Relaxed structures: Cmce Ba2PdF6(100) on Pm-3m RbCaF3(100)

1 cell of Ba2PdF6(100) on 2 of RbCaF3(100), with [010] along [011]; the film is strained by +2.2% and +2.2% in the plane and −2.3% along its normal. The learned potential PET-MAD placed the film on the substrate, for up to three pairs of terminations. DFT then relaxed up to 6 Å on each side of the interface, with the rest of the substrate held and the rest of the film rigid, and the same atoms of each slab alone.

The interface (12 Ba, 10 Ca, 66 F, 6 Pd and 10 Rb atoms), relaxed in r2SCAN+rVV10:
104
Lattice="4.4376 4.4376 0 -4.4376 4.4376 0 0 0 60.48" pbc="T T F"
F -2.22 2.223 7.115
F 2.217 2.223 7.115
Rb -0.002 4.436 7.334
Rb 4.436 4.436 7.334
Ca 2.214 2.217 9.318
Ca 2.214 6.655 9.318
F -0.004 2.214 9.351
F -2.224 4.437 9.355
F 2.213 4.437 9.355
F -0.004 6.652 9.351
F -2.218 2.222 11.55
F 2.219 2.222 11.55
Rb -0.006 4.434 11.581
Rb 4.432 4.434 11.581
Ca -2.219 2.219 13.766
F 0 2.219 13.766
Ca 2.219 2.219 13.766
F -2.219 4.438 13.766
F 2.219 4.438 13.766
F 0 6.657 13.766
Rb 0 0 15.984
F -2.219 2.219 15.984
F 2.219 2.219 15.984
Rb 0 4.438 15.984
Ca -2.219 2.219 18.203
F 0 2.219 18.203
Ca 2.219 2.219 18.203
F -2.219 4.438 18.203
F 2.219 4.438 18.203
F 0 6.657 18.203
Rb 0 0 20.422
F -2.219 2.219 20.422
F 2.219 2.219 20.422
Rb 0 4.438 20.422
Ca -2.219 2.219 22.641
F 0 2.219 22.641
Ca 2.219 2.219 22.641
F -2.219 4.438 22.641
F 2.219 4.438 22.641
F 0 6.657 22.641
Rb -0.017 4.502 24.847
F 2.068 6.658 24.846
Rb -0.017 8.82 24.841
F -2.074 6.657 24.859
F 0.002 2.217 26.58
Ca -2.202 2.228 27.049
F -0.002 6.684 27.022
Ca 2.179 2.227 27.08
F -2.106 4.447 27.464
F 2.303 4.446 27.467
F -1.74 2.227 29.193
F 2.114 2.225 29.299
Ba 2.989 4.418 30.211
Ba -1.451 4.471 30.217
F -0.138 6.665 31.14
F 0.773 3.697 31.415
F -3.666 5.201 31.422
F -1.887 2.221 31.873
Pd 0.846 2.233 32.764
Pd 0.857 6.667 32.859
F -0.826 6.675 33.905
F 0.905 3.627 34.152
F -3.528 5.284 34.158
F 1.871 6.67 34.546
Ba -1.288 4.452 35.436
Ba 3.15 4.453 35.434
F -1.257 2.266 36.927
F -3.54 4.42 36.924
F 0.961 4.484 36.924
F -1.32 6.639 36.927
Ba 0.93 2.236 38.416
Ba 0.932 6.672 38.415
F -1.292 1.423 39.699
F -2.693 4.456 39.694
F 0.12 4.455 39.7
F -1.281 7.489 39.693
Pd -1.291 4.457 41.088
Pd 3.15 4.452 41.087
F -1.293 1.418 42.483
F -2.699 4.452 42.478
F 0.113 4.45 42.482
F -1.283 7.482 42.476
Ba 0.931 2.234 43.759
Ba 0.931 6.671 43.761
F -1.258 2.265 45.25
F -1.322 6.638 45.249
F -3.539 4.42 45.252
F 0.962 4.484 45.252
Ba -1.287 4.453 46.74
Ba 3.149 4.454 46.741
F -2.099 2.236 48.026
F 0.926 3.642 48.025
F -3.499 5.27 48.018
F -0.474 6.674 48.019
Pd 0.942 2.233 49.424
Pd 0.923 6.67 49.395
F -0.504 6.662 50.742
F -2.128 2.223 50.792
F 0.952 3.669 50.819
F -3.485 5.231 50.816
Ba -1.269 4.444 52.115
Ba 3.171 4.444 52.12
F -0.962 2.224 53.259
F -1.285 6.662 53.308

The strained slab of Cmce Ba2PdF6(100) alone (12 Ba, 36 F and 6 Pd atoms), relaxed in r2SCAN+rVV10:
54
Lattice="4.4376 4.4376 0 -4.4376 4.4376 0 0 0 38.4" pbc="T T F"
F -0.734 2.216 7.128
F -0.958 6.654 7.059
Ba -1.162 4.441 8.204
Ba 3.279 4.429 8.205
F 2.058 6.653 9.302
F 1.038 3.661 9.389
F -3.399 5.222 9.393
F -0.676 6.653 9.838
Pd 0.968 2.226 10.773
Pd 0.957 6.662 10.931
F -1.851 2.231 12.058
F 0.91 3.615 12.171
F -3.525 5.277 12.173
F -0.157 6.672 12.559
Ba -1.332 4.452 13.504
Ba 3.106 4.452 13.502
F -1.301 2.265 14.995
F -3.584 4.419 14.992
F 0.917 4.484 14.992
F -1.364 6.639 14.995
Ba 0.886 2.235 16.484
Ba 0.888 6.671 16.483
F -1.336 1.422 17.767
F -2.737 4.455 17.762
F 0.076 4.454 17.768
F -1.325 7.488 17.76
Pd -1.335 4.457 19.156
Pd 3.106 4.452 19.155
F 0.069 4.45 20.55
F -2.743 4.452 20.545
F -1.327 7.482 20.544
F -1.337 1.417 20.551
Ba 0.887 2.233 21.827
Ba 0.887 6.671 21.829
F -1.302 2.265 23.318
F -3.583 4.42 23.32
F 0.918 4.484 23.32
F -1.366 6.638 23.317
Ba -1.331 4.452 24.808
Ba 3.105 4.454 24.809
F -2.143 2.235 26.094
F 0.882 3.641 26.093
F -3.543 5.269 26.086
F -0.518 6.674 26.087
Pd 0.898 2.232 27.492
Pd 0.879 6.669 27.463
F -0.548 6.662 28.81
F -2.172 2.223 28.86
F 0.908 3.668 28.887
F -3.529 5.23 28.884
Ba -1.313 4.443 30.183
Ba 3.127 4.443 30.188
F -1.006 2.224 31.326
F -1.329 6.661 31.375

The interface (12 Ba, 10 Ca, 66 F, 6 Pd and 10 Rb atoms), relaxed in r2SCAN+rVV10:
104
Lattice="4.4376 4.4376 0 -4.4376 4.4376 0 0 0 60.48" pbc="T T F"
F -0.003 2.216 7.408
Ca 2.216 2.218 7.413
F -2.227 4.437 7.403
F 2.211 4.437 7.403
F -0.003 6.654 7.408
Ca 2.216 6.655 7.413
F -2.218 2.219 9.572
Rb -0.003 4.438 9.551
Rb 4.434 4.438 9.551
F -2.218 6.656 9.572
Ca -2.219 2.219 11.793
F 0 2.219 11.793
Ca 2.219 2.219 11.793
F -2.219 4.438 11.793
F 2.219 4.438 11.793
F 0 6.657 11.793
Rb 0 0 14.012
F -2.219 2.219 14.012
F 2.219 2.219 14.012
Rb 0 4.438 14.012
Ca -2.219 2.219 16.231
F 0 2.219 16.231
Ca 2.219 2.219 16.231
F -2.219 4.438 16.231
F 2.219 4.438 16.231
F 0 6.657 16.231
Rb 0 0 18.45
F -2.219 2.219 18.45
F 2.219 2.219 18.45
Rb 0 4.438 18.45
Ca -2.219 2.219 20.669
F 0 2.219 20.669
Ca 2.219 2.219 20.669
F -2.219 4.438 20.669
F 2.219 4.438 20.669
F 0 6.657 20.669
Rb 0.003 4.439 22.845
Rb 4.434 4.44 22.846
F 2.222 2.261 22.889
F 2.225 6.616 22.889
F -2.204 4.44 24.954
F -0.013 2.152 25.054
Ca 2.2 2.211 25.112
F 2.066 4.44 25.093
F -0.014 6.726 25.05
Ca 2.2 6.669 25.111
Rb -0.131 4.443 27.014
Rb 4.204 4.44 27.042
F -1.957 2.347 27.344
F -1.951 6.535 27.345
F 1.821 4.441 28.833
F -3.123 4.442 29.127
Ba 2.128 2.219 29.981
Ba 2.126 6.663 29.979
F -0.875 4.442 30.824
F -0.095 1.474 31.177
F -0.093 7.412 31.179
F 1.769 4.439 31.638
Pd -4.418 4.444 32.512
Pd 0.053 4.443 32.58
F -1.653 4.447 33.593
F 0.109 1.4 33.898
F 0.113 7.49 33.9
F 1.023 4.443 34.297
Ba -2.089 2.225 35.154
Ba -2.089 6.663 35.152
F 0.16 2.256 36.643
F -2.122 4.412 36.645
F 2.379 4.476 36.645
F 0.096 6.63 36.643
Ba -4.309 4.446 38.135
Ba 0.131 4.444 38.133
F -0.681 2.227 39.419
F 2.344 3.633 39.418
F -2.082 5.261 39.411
F 0.944 6.666 39.412
Pd -2.092 2.229 40.807
Pd -2.089 6.662 40.806
F -0.688 2.223 42.2
F 2.344 3.628 42.202
F -2.084 5.255 42.195
F 0.937 6.662 42.196
Ba -4.308 4.444 43.478
Ba 0.129 4.443 43.48
F 0.161 2.257 44.971
F -2.123 4.411 44.968
F 2.378 4.475 44.968
F 0.097 6.63 44.97
Ba -2.088 2.225 46.459
Ba -2.09 6.664 46.46
F 0.125 1.414 47.743
F -1.275 4.447 47.737
F 1.537 4.446 47.744
F 0.137 7.48 47.736
Pd -4.297 4.443 49.143
Pd 0.122 4.442 49.114
F 0.15 1.441 50.538
F -1.305 4.435 50.46
F 1.509 4.433 50.511
F 0.151 7.441 50.534
Ba -2.07 2.216 51.834
Ba -2.068 6.654 51.838
F -2.087 4.434 53.026
F 2.675 4.434 52.977
